Relaxed structures: P4132 Mo3Al2C(100) on Fm-3m TiC(100)

1 cell of Mo3Al2C(100) on 5 of TiC(100), with [001] along [01-3]; the film is strained by −0.1% and −0.1% in the plane and +0.2% along its normal. The learned potential PET-MAD placed the film on the substrate, for up to three pairs of terminations. DFT then relaxed up to 6 Å on each side of the interface, with the rest of the substrate held and the rest of the film rigid, and the same atoms of each slab alone.

The interface (14 Al, 37 C, 21 Mo and 30 Ti atoms), relaxed in r2SCAN+rVV10:
102
Lattice="3.0589 6.1178 0 -6.1178 3.0589 0 0 0 38.4" pbc="T T F"
C -0.001 0 7.295
C -3.06 3.059 7.295
C -0.001 3.059 7.295
C -3.06 6.118 7.295
C -0.001 6.118 7.295
Ti -1.531 1.53 7.396
Ti -4.59 4.589 7.396
Ti -1.531 4.589 7.396
Ti 1.528 4.589 7.396
Ti -1.531 7.648 7.396
Ti -0.001 0.002 9.485
C -1.531 1.529 9.468
Ti -3.06 3.061 9.485
Ti -0.001 3.061 9.485
C -4.59 4.588 9.468
C -1.531 4.588 9.468
C 1.528 4.588 9.468
Ti -3.06 6.12 9.485
Ti -0.001 6.12 9.485
C -1.531 7.647 9.468
Ti -1.531 1.532 11.629
C -3.059 3.058 11.621
C 0 3.058 11.621
Ti -4.589 4.591 11.629
Ti -1.531 4.591 11.629
Ti 1.528 4.591 11.629
C -3.059 6.117 11.621
C 0 6.117 11.621
C 3.059 6.117 11.621
Ti -1.53 7.65 11.629
C -1.531 1.534 13.792
Ti -3.052 3.053 13.777
Ti -0.012 3.063 13.77
C -4.59 4.586 13.81
C -1.529 4.586 13.787
C 1.53 4.592 13.793
Ti -3.05 6.125 13.771
Ti -0.007 6.119 13.788
Ti 3.05 6.109 13.772
C -1.535 7.641 13.787
Ti -1.533 1.533 15.921
Ti -4.585 4.573 15.86
Ti -1.542 4.586 15.933
Ti 1.526 4.576 15.916
C -0.005 6.123 15.949
Ti -1.528 7.657 15.936
C 0.004 0.015 15.96
C 0.012 3.047 15.979
C -3.075 3.065 15.971
C -3.078 6.098 15.966
Ti -0.009 3.073 18.03
Ti -3.041 6.126 18.044
Ti 0.004 6.134 18.011
Ti 2.986 6.113 18.023
C -1.527 1.522 18.128
Ti -3.06 3.03 18.075
C -1.5 4.563 18.09
C 1.529 4.623 18.087
C -1.543 7.604 18.083
C -4.558 4.603 18.569
C -4.788 3.674 19.654
Mo -1.387 4.612 20.143
Al 1.566 4.668 20.089
Al -1.746 1.812 20.155
Mo -1.644 7.648 20.181
Mo -3.696 5.154 20.708
Mo 0.164 0.431 21.502
C -1.829 6.064 21.565
Al 0.087 3.227 21.813
Mo 0.268 6.153 21.896
Al -3.442 2.74 22.339
Mo -3.291 7.165 22.577
C 1.995 5.957 23.134
Mo -1.83 4.707 23.204
Al -4.593 4.887 23.45
Mo -1.374 1.812 23.711
Mo 0.733 4.693 24.327
Al -0.92 7.045 24.343
C -1.066 3.627 24.841
Mo -2.847 8.925 24.84
Al -3.206 6.155 25.238
Mo -3.148 3.337 25.363
Mo 0.239 2.389 25.984
Al 0.977 6.867 26.127
Mo -1.034 4.919 26.547
C -4.894 3.624 26.561
Al 1.723 4.57 26.923
Mo -1.566 7.683 27.072
Mo -3.674 4.986 27.689
Al -2.073 2.611 27.856
Mo -0.099 0.615 28.241
C -1.821 5.991 28.277
Al 0.279 3.327 28.63
Mo 0.292 6.144 28.73
Mo -3.208 7.279 29.394
Al -3.922 2.693 29.723
Mo -1.885 4.561 29.727
C 2.052 5.992 30.102
Mo -1.294 1.841 30.371
Al -4.535 5.193 30.523
Mo 0.541 4.735 30.87
Al -1.164 6.692 31.215

The strained slab of P4132 Mo3Al2C(100) alone (14 Al, 7 C and 21 Mo atoms), relaxed in r2SCAN+rVV10:
42
Lattice="3.0589 6.1178 0 -6.1178 3.0589 0 0 0 25.6" pbc="T T F"
Mo -1.017 4.747 7.194
Al 1.673 4.699 7.259
Mo -1.84 7.432 7.387
C -4.283 3.185 7.6
Al -2.207 2.455 7.762
Mo -3.603 4.976 8.013
Mo 0.02 0.507 8.681
C -1.811 5.878 8.669
Al 0.194 3.233 8.897
Mo 0.206 6.248 9.085
Al -3.815 2.684 9.821
Mo -3.131 7.125 9.795
Mo -1.862 4.593 10.303
C 1.955 5.899 10.271
Al -4.655 4.964 10.653
Mo -1.402 1.834 10.808
Mo 0.728 4.632 11.45
Al -0.915 6.928 11.59
C -1.077 3.6 12.009
Mo -2.828 8.905 11.967
Al -3.207 6.121 12.407
Mo -3.149 3.302 12.532
Mo 0.238 2.355 13.153
Al 0.976 6.833 13.296
C -4.895 3.59 13.73
Mo -1.035 4.885 13.716
Al 1.723 4.536 14.091
Mo -1.567 7.649 14.241
Mo -3.675 4.952 14.857
Al -2.074 2.577 15.025
Mo -0.1 0.581 15.41
C -1.822 5.957 15.446
Al 0.278 3.292 15.799
Mo 0.291 6.11 15.899
Mo -3.209 7.245 16.563
Al -3.923 2.659 16.892
Mo -1.886 4.526 16.896
C 2.051 5.958 17.271
Mo -1.294 1.807 17.54
Al -4.536 5.159 17.692
Mo 0.54 4.7 18.038
Al -1.165 6.658 18.384

The interface (14 Al, 37 C, 21 Mo and 30 Ti atoms), relaxed in r2SCAN+rVV10:
102
Lattice="3.0589 6.1178 0 -6.1178 3.0589 0 0 0 38.4" pbc="T T F"
C -0.001 0 7.458
C -3.06 3.059 7.458
C -0.001 3.059 7.458
C -3.06 6.118 7.458
C -0.001 6.118 7.458
Ti -1.531 1.53 7.558
Ti -4.59 4.589 7.558
Ti -1.531 4.589 7.558
Ti 1.528 4.589 7.558
Ti -1.531 7.648 7.558
Ti -0.001 0.002 9.648
C -1.531 1.529 9.631
Ti -3.06 3.061 9.648
Ti -0.001 3.061 9.648
C -4.59 4.588 9.631
C -1.531 4.588 9.631
C 1.528 4.588 9.631
Ti -3.06 6.12 9.648
Ti -0.001 6.12 9.648
C -1.531 7.647 9.631
Ti -1.531 1.532 11.792
C -3.059 3.058 11.784
C 0 3.058 11.784
Ti -4.589 4.591 11.792
Ti -1.531 4.591 11.792
Ti 1.528 4.591 11.792
C -3.059 6.117 11.784
C 0 6.117 11.784
C 3.059 6.117 11.784
Ti -1.53 7.65 11.792
Ti -3.065 3.05 13.941
Ti 0.006 3.061 13.932
Ti -3.062 6.122 13.937
Ti -0.003 6.122 13.939
Ti 3.056 6.115 13.947
C -1.526 7.646 13.941
C -1.534 1.53 13.961
C -4.59 4.588 13.952
C -1.528 4.591 13.972
C 1.53 4.59 13.958
Ti -1.534 1.538 16.081
C -3.051 3.051 16.128
C -0.006 3.074 16.109
Ti -4.584 4.578 16.069
Ti -1.523 4.58 16.058
Ti 1.519 4.604 16.09
C -3.059 6.106 16.107
C 3.046 6.123 16.109
Ti -1.531 7.642 16.087
C -0.002 6.113 16.167
Ti -3.084 6.072 18.142
Ti -0.048 0.063 18.186
Ti -3.036 3.041 18.244
Ti 0.015 3.052 18.169
C -4.581 4.574 18.235
C -1.564 7.64 18.186
C -1.485 1.573 18.328
Ti 0.001 6.118 18.286
C 1.515 4.592 18.372
C -1.542 4.55 18.507
Mo -1.799 7.832 20.145
Al -4.658 4.697 20.226
C -2.977 2.159 20.436
Mo 1.583 4.39 20.46
Al -1.945 5.159 20.53
Mo -1.071 2.655 20.701
Mo 0.103 6.493 21.613
Al -0.22 0.294 21.698
C -0.01 4.338 21.795
Mo -3.564 3.134 22.261
Al -2.644 7.035 22.489
Mo 0.973 2.588 22.71
Mo -1.479 4.499 23.253
Al -1.48 1.767 23.386
Mo 1.222 5.103 23.721
C -3.645 4.495 23.806
Al -0.734 7.155 24.181
Mo -5.478 3.36 24.367
Mo -3.321 6.141 24.989
Al -0.109 3.005 25.135
Mo -2.856 3.36 25.53
C 2.437 5.12 25.534
Al -0.854 5.301 25.935
Mo -1.595 0.839 26.05
Mo -1.889 7.887 26.665
Al -5.011 4.619 26.831
Mo 1.436 4.332 27.24
C -2.835 2.01 27.251
Al -2.743 5.399 27.63
Mo -1.058 3.156 27.769
Mo -0.19 6.332 28.351
Al -0.366 0.425 28.513
Mo -3.703 3.025 28.836
C 0.057 4.228 29.126
Al -2.665 7.261 29.37
Mo -4.829 5.575 29.479
Mo -1.872 4.766 30.068
Mo 1.208 5.329 30.3
Al -1.331 1.998 30.419
C -3.702 4.228 30.685
Mo -5.378 3.276 30.98
Al -0.71 7.136 31.022

The strained slab of P4132 Mo3Al2C(100) alone (14 Al, 7 C and 21 Mo atoms), relaxed in r2SCAN+rVV10:
42
Lattice="3.0589 6.1178 0 -6.1178 3.0589 0 0 0 24" pbc="T T F"
Al -4.969 4.703 6.375
Mo -1.85 7.985 6.522
C -2.997 2.091 6.843
Al -2.442 5.339 7.127
Mo 1.665 4.217 7.186
Mo -1.2 2.767 7.449
Mo 0.04 6.402 7.994
Al -0.289 0.333 8.101
C 0.041 4.321 8.395
Mo -3.663 3.046 8.66
Al -2.557 7.177 8.972
Mo 1.145 2.518 9.104
Mo -1.49 4.587 9.753
Al -1.482 1.736 9.876
Mo 1.228 5.088 10.238
C -3.611 4.389 10.279
Al -0.703 7.119 10.665
Mo -5.453 3.329 10.808
Mo -3.302 6.097 11.452
Al -0.046 2.971 11.595
Mo -2.816 3.318 11.999
C 2.477 5.079 12.002
Al -0.813 5.26 12.404
Mo -1.555 0.798 12.519
Mo -1.849 7.846 13.134
Al -4.971 4.578 13.3
C -2.795 1.969 13.719
Mo 1.477 4.291 13.708
Al -2.702 5.357 14.099
Mo -1.018 3.115 14.238
Mo -0.15 6.291 14.82
Al -0.325 0.384 14.982
Mo -3.662 2.984 15.305
C 0.098 4.187 15.595
Al -2.624 7.219 15.838
Mo -4.789 5.533 15.948
Mo -1.832 4.724 16.536
Mo 1.248 5.288 16.769
Al -1.291 1.956 16.887
C -3.661 4.186 17.154
Mo -5.337 3.234 17.449
Al -0.669 7.095 17.49

The interface (14 Al, 37 C, 21 Mo and 30 Ti atoms), relaxed in r2SCAN+rVV10:
102
Lattice="3.0589 6.1178 0 -6.1178 3.0589 0 0 0 38.4" pbc="T T F"
C -0.001 0 7.344
C -3.06 3.059 7.344
C -0.001 3.059 7.344
C -3.06 6.118 7.344
C -0.001 6.118 7.344
Ti -1.531 1.53 7.444
Ti -4.59 4.589 7.444
Ti -1.531 4.589 7.444
Ti 1.528 4.589 7.444
Ti -1.531 7.648 7.444
Ti -0.001 0.002 9.534
C -1.531 1.529 9.517
Ti -3.06 3.061 9.534
Ti -0.001 3.061 9.534
C -4.59 4.588 9.517
C -1.531 4.588 9.517
C 1.528 4.588 9.517
Ti -3.06 6.12 9.534
Ti -0.001 6.12 9.534
C -1.531 7.647 9.517
Ti -1.531 1.532 11.678
C -3.059 3.058 11.67
C 0 3.058 11.67
Ti -4.589 4.591 11.678
Ti -1.531 4.591 11.678
Ti 1.528 4.591 11.678
C -3.059 6.117 11.67
C 0 6.117 11.67
C 3.059 6.117 11.67
Ti -1.53 7.65 11.678
Ti 0.006 0.011 13.812
C -1.527 1.537 13.834
Ti -0.004 3.049 13.822
Ti -3.059 3.059 13.832
C -1.535 4.589 13.847
Ti -3.055 6.11 13.824
Ti -0.006 6.125 13.801
C -1.527 7.649 13.846
C -4.589 4.59 13.851
C 1.53 4.586 13.856
Ti 1.533 4.578 15.904
C -0.006 6.109 15.947
Ti -1.521 1.532 15.966
C -3.06 3.063 16.043
C 0.012 3.07 16.037
Ti -4.571 4.602 15.99
Ti -1.532 4.578 15.965
Ti -1.552 7.656 15.957
C -3.06 9.162 15.988
C -3.077 6.13 16.055
Ti -0.043 6.168 17.924
Ti -6.076 3.059 18.025
C -1.527 1.507 18.116
Ti -3.031 3.038 18.138
Ti -0.015 3.018 18.134
C -4.577 4.588 18.221
C -1.532 4.597 18.203
Ti -3.069 6.078 18.19
C -1.547 7.651 18.259
C 1.457 4.701 18.688
Al -0.645 4.857 19.997
Mo 1.517 6.651 20.061
Al -4.984 4.516 20.247
Mo -1.623 7.683 20.377
C -2.821 2.003 20.969
Mo 1.742 4.149 21.012
Al -2.631 5.146 21.5
Mo -0.963 2.778 21.605
Al -0.044 0.173 22.262
Mo 0.072 6.294 22.271
C 0.393 4.194 22.632
Mo -3.464 2.814 22.867
Al -2.429 7.058 23.142
Mo -4.802 5.418 23.245
Mo -1.32 4.437 23.935
Al -1.3 1.587 24.066
C -3.432 4.204 24.433
Mo 1.394 4.955 24.436
Al -0.548 6.985 24.872
Mo -5.272 3.175 24.985
Mo -3.158 5.918 25.652
Al 0.138 2.804 25.779
Mo -2.627 3.163 26.179
C -3.462 7.965 26.163
Al -0.623 5.096 26.565
Mo 1.69 6.738 26.691
Mo -1.697 7.664 27.299
Al -4.799 4.42 27.484
C -2.633 1.811 27.836
Mo 1.673 4.121 27.889
Al -2.502 5.228 28.276
Mo -0.832 2.91 28.42
Mo 0.075 6.198 29.058
Al -0.124 0.208 29.231
Mo -3.511 2.901 29.369
C 0.343 4.092 29.642
Al -2.279 7.059 30.109
Mo -4.573 5.368 30.17
Mo -1.561 4.351 30.673
Al -1.588 1.606 30.946
Mo 1.499 4.984 30.923
C -3.427 4.08 31.132

The strained slab of P4132 Mo3Al2C(100) alone (14 Al, 7 C and 21 Mo atoms), relaxed in r2SCAN+rVV10:
42
Lattice="3.0589 6.1178 0 -6.1178 3.0589 0 0 0 25.6" pbc="T T F"
Al -0.297 4.736 7.084
Mo 1.622 6.482 7.457
Al -4.964 4.56 7.813
Mo -1.623 7.782 7.957
C -2.679 1.939 8.137
Mo 1.86 4.177 8.594
Al -2.429 5.157 8.585
Mo -0.935 2.776 8.955
Mo 0.268 6.375 9.553
Al -0.025 0.184 9.725
Mo -3.455 2.907 9.972
C 0.362 4.221 9.968
Al -2.347 6.99 10.469
Mo -4.762 5.385 10.631
Mo -1.273 4.452 11.247
Al -1.26 1.626 11.421
C -3.362 4.159 11.737
Mo 1.484 4.955 11.736
Al -0.488 6.986 12.2
Mo -5.198 3.195 12.329
Mo -3.098 5.916 12.99
Al 0.198 2.801 13.116
Mo -2.567 3.16 13.517
C -3.402 7.963 13.5
Al -0.563 5.094 13.903
Mo 1.75 6.736 14.029
Mo -1.637 7.662 14.637
Al -4.739 4.418 14.822
C -2.574 1.808 15.173
Mo 1.733 4.119 15.226
Al -2.442 5.226 15.614
Mo -0.772 2.908 15.758
Mo 0.135 6.196 16.396
Al -0.065 0.206 16.568
Mo -3.451 2.899 16.706
C 0.403 4.089 16.979
Al -2.219 7.057 17.446
Mo -4.513 5.365 17.507
Mo -1.501 4.348 18.01
Al -1.528 1.604 18.284
Mo 1.558 4.982 18.261
C -3.368 4.078 18.469
